Relaxed crystal structures

TaBP2O9 (P2/c), relaxed in r2SCAN:
{"group": "P2/c", "cell": {"a": 9.653, "b": 3.898, "c": 9.721, "beta": 124.66}, "sites": [["Ta", "2e", 0, 0.2083, 0.25], ["B", "2f", 0.5, 0.5012, 0.25], ["P", "4g", 0.2822, -0.0001, 0.1621], ["O", "2e", 0, 0.6764, 0.25], ["O", "4g", 0.1986, 0.1698, 0.2382], ["O", "4g", 0.1498, 0.8268, -0.0025], ["O", "4g", 0.4079, 0.7325, 0.2925], ["O", "4g", 0.3707, 0.2697, 0.1189]]}

BeWO(PO4)2 (P2/c), relaxed in r2SCAN:
{"group": "P2/c", "cell": {"a": 9.771, "b": 4.106, "c": 9.177, "beta": 125.15}, "sites": [["W", "2e", 0, 0.2434, 0.25], ["Be", "2f", 0.5, 0.5062, 0.25], ["P", "4g", 0.2811, 0.0032, 0.1722], ["O", "2e", 0, 0.6633, 0.25], ["O", "4g", 0.1925, 0.1666, 0.2526], ["O", "4g", 0.1309, 0.8292, -0.0006], ["O", "4g", 0.4022, 0.7538, 0.3022], ["O", "4g", 0.3471, 0.2604, 0.1117]]}

GeSiO(PO4)2 (P1), relaxed in r2SCAN:
{"group": "P1", "cell": {"a": 4.83, "b": 8.258, "c": 9.104, "alpha": 107.8, "beta": 90, "gamma": 89.87}, "sites": [["Ge", "1a", 0, 0, 0], ["Ge", "1a", 0.4981, 0.4927, -0.0219], ["Si", "1a", 0.0579, 0.6331, 0.4872], ["Si", "1a", 0.556, 0.86, 0.491], ["P", "1a", 0.0014, 0.3943, 0.1598], ["P", "1a", 0.4982, 0.8847, 0.1673], ["P", "1a", -0.0006, 0.608, 0.8108], ["P", "1a", 0.4965, 0.0984, 0.8182], ["O", "1a", 0.8907, 0.2142, 0.1242], ["O", "1a", 0.7995, 0.9, 0.1248], ["O", "1a", 0.3089, 0.0121, 0.1271], ["O", "1a", 0.3866, 0.7044, 0.1074], ["O", "1a", 0.3, 0.3979, 0.1081], ["O", "1a", 0.81, 0.5094, 0.104], ["O", "1a", 0.1113, 0.7883, 0.8701], ["O", "1a", 0.1983, 0.0953, 0.8705], ["O", "1a", 0.6884, 0.9831, 0.8737], ["O", "1a", 0.607, 0.2786, 0.8537], ["O", "1a", 0.6985, 0.5929, 0.8537], ["O", "1a", 0.189, 0.4807, 0.8511], ["O", "1a", 0.0003, 0.4678, 0.3404], ["O", "1a", 0.4918, 0.9323, 0.348], ["O", "1a", 0.9988, 0.5601, 0.6301], ["O", "1a", 0.492, 0.0247, 0.6376], ["O", "1a", 0.3719, 0.6969, 0.4886], ["O", "1a", 0.8707, 0.7958, 0.4896]]}

Ni3Cu2P8 (P-1), relaxed in r2SCAN:
{"group": "P-1", "cell": {"a": 13.668, "b": 5.573, "c": 5.607, "alpha": 90.04, "beta": 83.08, "gamma": 85.72}, "sites": [["Ni", "1a", 0, 0, 0], ["Ni", "1g", 0, 0.5, 0.5], ["Ni", "2i", 0.2, 0.4705, 0.225], ["Ni", "2i", 0.2187, -0.0315, 0.7172], ["Cu", "1d", 0.5, 0, 0], ["Cu", "1e", 0.5, 0.5, 0], ["Cu", "1f", 0.5, 0, 0.5], ["Cu", "1h", 0.5, 0.5, 0.5], ["P", "2i", 0.0227, 0.1295, 0.357], ["P", "2i", 0.0254, 0.3603, 0.8575], ["P", "2i", 0.1906, 0.3362, 0.8641], ["P", "2i", 0.1839, 0.1067, 0.3642], ["P", "2i", 0.2191, 0.6048, 0.5781], ["P", "2i", 0.2305, 0.8261, 0.0794], ["P", "2i", 0.3716, 0.7622, 0.5413], ["P", "2i", 0.3863, 0.7748, 0.1484]]}

TaBP2O9 (I-4c2), relaxed in r2SCAN:
{"group": "I-4c2", "cell": {"a": 9.016, "c": 7.81}, "sites": [["Ta", "4b", 0, 0, 0], ["B", "4c", 0, 0.5, 0.25], ["P", "8h", 0.1613, 0.6613, 0], ["O", "4a", 0, 0, 0.25], ["O", "16i", 0.1207, 0.5648, 0.1528], ["O", "16i", 0.3272, 0.6364, 0.9747]]}

TaBP2O9 (Cc), relaxed in r2SCAN:
{"group": "Ia", "cell": {"a": 8.955, "b": 9.068, "c": 7.842, "beta": 86.62}, "sites": [["Ta", "4a", 0, 0.2486, 0.005], ["B", "4a", -0.0001, 0.7503, 0.2348], ["P", "4a", 0.1579, 0.9097, 0.9587], ["P", "4a", 0.8418, 0.59, 0.0109], ["O", "4a", 0.0011, 0.2341, 0.2365], ["O", "4a", 0.0512, 0.8466, 0.0967], ["O", "4a", 0.8763, 0.6574, 0.1843], ["O", "4a", 0.1243, 0.6586, 0.2855], ["O", "4a", 0.9477, 0.8465, 0.3726], ["O", "4a", 0.3214, 0.8805, -0.0096], ["O", "4a", 0.133, 0.076, -0.0448], ["O", "4a", 0.6781, 0.6195, 0.9799], ["O", "4a", 0.8664, 0.4237, 0.0134]]}

PdB5P7O26 (P2), relaxed in r2SCAN:
{"group": "P2", "cell": {"a": 4.378, "b": 23.338, "c": 4.327, "beta": 90.43}, "sites": [["Pd", "1a", 0, -0.0007, 0], ["P", "1c", 0.5, 0.0936, 0], ["P", "1b", 0, 0.2356, 0.5], ["P", "1c", 0.5, 0.3782, 0], ["P", "1b", 0, 0.5208, 0.5], ["P", "1c", 0.5, 0.6635, 0], ["P", "1b", 0, 0.8058, 0.5], ["P", "1a", 0, 0.8893, 0], ["B", "1d", 0.5, 0.1645, 0.5], ["B", "1a", 0, 0.3068, 0], ["B", "1d", 0.5, 0.4494, 0.5], ["B", "1a", 0, 0.5921, 0], ["B", "1d", 0.5, 0.7347, 0.5], ["O", "2e", 0.26, 0.0588, 0.174], ["O", "2e", 0.6442, 0.1316, 0.2555], ["O", "2e", 0.7409, 0.201, 0.6405], ["O", "2e", 0.1382, 0.2732, 0.7583], ["O", "2e", 0.2412, 0.3435, 0.1395], ["O", "2e", 0.6381, 0.4158, 0.2583], ["O", "2e", 0.7412, 0.4861, 0.6395], ["O", "2e", 0.1381, 0.5585, 0.7583], ["O", "2e", 0.2412, 0.6287, 0.1395], ["O", "2e", 0.6382, 0.7011, 0.2584], ["O", "2e", 0.7423, 0.7711, 0.6409], ["O", "2e", 0.1487, 0.8424, 0.7598], ["O", "2e", 0.2407, 0.9215, 0.1677]]}

PdVB5P6O26 (P2), relaxed in r2SCAN:
{"group": "P2", "cell": {"a": 4.365, "b": 23.611, "c": 4.366, "beta": 90.65}, "sites": [["Pd", "1a", 0, -0.001, 0], ["V", "1a", 0, 0.8867, 0], ["P", "1c", 0.5, 0.0931, 0], ["P", "1b", 0, 0.2333, 0.5], ["P", "1c", 0.5, 0.374, 0], ["P", "1b", 0, 0.5148, 0.5], ["P", "1c", 0.5, 0.6555, 0], ["P", "1b", 0, 0.7956, 0.5], ["B", "1d", 0.5, 0.1629, 0.5], ["B", "1a", 0, 0.3033, 0], ["B", "1d", 0.5, 0.4441, 0.5], ["B", "1a", 0, 0.5849, 0], ["B", "1d", 0.5, 0.7252, 0.5], ["O", "2e", 0.2606, 0.0582, 0.1716], ["O", "2e", 0.6434, 0.1302, 0.2558], ["O", "2e", 0.7415, 0.1986, 0.6387], ["O", "2e", 0.1374, 0.2699, 0.7588], ["O", "2e", 0.2417, 0.3392, 0.1378], ["O", "2e", 0.6372, 0.4106, 0.2588], ["O", "2e", 0.7417, 0.48, 0.6378], ["O", "2e", 0.1373, 0.5514, 0.7588], ["O", "2e", 0.2418, 0.6207, 0.138], ["O", "2e", 0.6384, 0.692, 0.2591], ["O", "2e", 0.7461, 0.7602, 0.6452], ["O", "2e", 0.1609, 0.8337, 0.7384], ["O", "2e", 0.2444, 0.9292, 0.1693]]}

PtVB5P6O26 (P2), relaxed in r2SCAN:
{"group": "P2", "cell": {"a": 4.364, "b": 23.426, "c": 4.367, "beta": 90.61}, "sites": [["Pt", "1a", 0, -0.0058, 0], ["V", "1a", 0, 0.89, 0], ["P", "1c", 0.5, 0.0903, 0], ["P", "1b", 0, 0.2316, 0.5], ["P", "1c", 0.5, 0.3734, 0], ["P", "1b", 0, 0.5153, 0.5], ["P", "1c", 0.5, 0.6571, 0], ["P", "1b", 0, 0.7983, 0.5], ["B", "1d", 0.5, 0.1606, 0.5], ["B", "1a", 0, 0.3022, 0], ["B", "1d", 0.5, 0.4441, 0.5], ["B", "1a", 0, 0.5859, 0], ["B", "1d", 0.5, 0.7274, 0.5], ["O", "2e", 0.2577, 0.0552, 0.1692], ["O", "2e", 0.6428, 0.1275, 0.2559], ["O", "2e", 0.7415, 0.1965, 0.6385], ["O", "2e", 0.1374, 0.2683, 0.7588], ["O", "2e", 0.2418, 0.3382, 0.1377], ["O", "2e", 0.6372, 0.4102, 0.2589], ["O", "2e", 0.7418, 0.4801, 0.6377], ["O", "2e", 0.1373, 0.5521, 0.7589], ["O", "2e", 0.2419, 0.6219, 0.1379], ["O", "2e", 0.6383, 0.6938, 0.2592], ["O", "2e", 0.7461, 0.7625, 0.6449], ["O", "2e", 0.1603, 0.8365, 0.7395], ["O", "2e", 0.2585, 0.9305, 0.1837]]}

PtVB5As2P4O26 (P2), relaxed in r2SCAN:
{"group": "P2", "cell": {"a": 4.38, "b": 23.755, "c": 4.383, "beta": 90.68}, "sites": [["Pt", "1a", 0, -0.0043, 0], ["V", "1a", 0, 0.8929, 0], ["As", "1c", 0.5, 0.0937, 0], ["As", "1b", 0, 0.7987, 0.5], ["P", "1b", 0, 0.2375, 0.5], ["P", "1c", 0.5, 0.3769, 0], ["P", "1b", 0, 0.5165, 0.5], ["P", "1c", 0.5, 0.6558, 0], ["B", "1d", 0.5, 0.1681, 0.5], ["B", "1a", 0, 0.3068, 0], ["B", "1d", 0.5, 0.4464, 0.5], ["B", "1a", 0, 0.5859, 0], ["B", "1d", 0.5, 0.7244, 0.5], ["O", "2e", 0.24, 0.0555, 0.1955], ["O", "2e", 0.6603, 0.1353, 0.2702], ["O", "2e", 0.7403, 0.2035, 0.6414], ["O", "2e", 0.137, 0.2737, 0.7587], ["O", "2e", 0.2418, 0.3423, 0.1364], ["O", "2e", 0.6358, 0.4131, 0.2589], ["O", "2e", 0.7419, 0.4819, 0.6363], ["O", "2e", 0.1361, 0.5527, 0.759], ["O", "2e", 0.2422, 0.6213, 0.1376], ["O", "2e", 0.6421, 0.6913, 0.2609], ["O", "2e", 0.7307, 0.7591, 0.665], ["O", "2e", 0.1851, 0.8408, 0.7526], ["O", "2e", 0.251, 0.9327, 0.1938]]}

PtB5P7O26 (P2), relaxed in r2SCAN:
{"group": "P2", "cell": {"a": 4.38, "b": 23.312, "c": 4.331, "beta": 90.51}, "sites": [["Pt", "1a", 0, -0.0018, 0], ["P", "1c", 0.5, 0.0933, 0], ["P", "1b", 0, 0.2354, 0.5], ["P", "1c", 0.5, 0.3781, 0], ["P", "1b", 0, 0.5208, 0.5], ["P", "1c", 0.5, 0.6636, 0], ["P", "1b", 0, 0.806, 0.5], ["P", "1a", 0, 0.8897, 0], ["B", "1d", 0.5, 0.1642, 0.5], ["B", "1a", 0, 0.3066, 0], ["B", "1d", 0.5, 0.4494, 0.5], ["B", "1a", 0, 0.5921, 0], ["B", "1d", 0.5, 0.7348, 0.5], ["O", "2e", 0.2578, 0.0587, 0.1725], ["O", "2e", 0.6432, 0.1313, 0.2557], ["O", "2e", 0.741, 0.2008, 0.6401], ["O", "2e", 0.138, 0.2731, 0.7584], ["O", "2e", 0.2413, 0.3434, 0.1393], ["O", "2e", 0.6378, 0.4158, 0.2584], ["O", "2e", 0.7413, 0.4861, 0.6393], ["O", "2e", 0.1378, 0.5586, 0.7584], ["O", "2e", 0.2413, 0.6289, 0.1393], ["O", "2e", 0.6379, 0.7013, 0.2584], ["O", "2e", 0.7423, 0.7713, 0.6406], ["O", "2e", 0.1481, 0.8428, 0.7599], ["O", "2e", 0.2437, 0.9215, 0.1675]]}

PtVB5P6O26 (Pnc2), relaxed in r2SCAN:
{"group": "Pnc2", "cell": {"a": 4.373, "b": 4.38, "c": 46.78}, "sites": [["Pt", "2a", 0, 0, 0.9973], ["V", "2a", 0, 0, 0.4454], ["P", "2a", 0, 0, 0.5452], ["P", "2a", 0, 0, 0.6867], ["P", "2a", 0, 0, 0.8286], ["P", "2b", 0.5, 0, 0.1158], ["P", "2b", 0.5, 0, 0.2577], ["P", "2b", 0.5, 0, 0.3992], ["B", "2b", 0.5, 0, 0.5804], ["B", "2b", 0.5, 0, 0.7221], ["B", "2b", 0.5, 0, 0.8638], ["B", "2a", 0, 0, 0.1512], ["B", "2a", 0, 0, 0.293], ["O", "4c", 0.1698, 0.2595, 0.0274], ["O", "4c", 0.2548, 0.6424, 0.0637], ["O", "4c", 0.6377, 0.7407, 0.0982], ["O", "4c", 0.7579, 0.1364, 0.1341], ["O", "4c", 0.1368, 0.241, 0.169], ["O", "4c", 0.258, 0.6362, 0.205], ["O", "4c", 0.6367, 0.741, 0.24], ["O", "4c", 0.758, 0.1362, 0.276], ["O", "4c", 0.137, 0.241, 0.3109], ["O", "4c", 0.2582, 0.6372, 0.3469], ["O", "4c", 0.6435, 0.745, 0.3813], ["O", "4c", 0.7375, 0.1579, 0.4184], ["O", "4c", 0.1692, 0.2557, 0.4657]]}

PtVB5P6O26 (P2), relaxed in r2SCAN:
{"group": "P2", "cell": {"a": 4.381, "b": 23.787, "c": 4.368, "beta": 90.56}, "sites": [["Pt", "1c", 0.5, 0.9805, 0], ["V", "1a", 0, 0.8782, 0], ["P", "1c", 0.5, 0.0895, 0], ["P", "1b", 0, 0.2297, 0.5], ["P", "1c", 0.5, 0.3692, 0], ["P", "1b", 0, 0.5088, 0.5], ["P", "1c", 0.5, 0.6483, 0], ["P", "1b", 0, 0.7872, 0.5], ["B", "1d", 0.5, 0.1599, 0.5], ["B", "1a", 0, 0.2994, 0], ["B", "1d", 0.5, 0.4389, 0.5], ["B", "1a", 0, 0.5785, 0], ["B", "1d", 0.5, 0.7177, 0.5], ["O", "2e", 0.2703, 0.0479, 0.1442], ["O", "2e", 0.6381, 0.1268, 0.2539], ["O", "2e", 0.7422, 0.1948, 0.6368], ["O", "2e", 0.1364, 0.2657, 0.759], ["O", "2e", 0.242, 0.3344, 0.1368], ["O", "2e", 0.6364, 0.4052, 0.259], ["O", "2e", 0.742, 0.4739, 0.6368], ["O", "2e", 0.1365, 0.5448, 0.759], ["O", "2e", 0.2421, 0.6135, 0.137], ["O", "2e", 0.6375, 0.6842, 0.2593], ["O", "2e", 0.746, 0.7519, 0.6438], ["O", "2e", 0.1586, 0.8249, 0.7391], ["O", "2e", 0.2587, 0.9177, 0.1689]]}
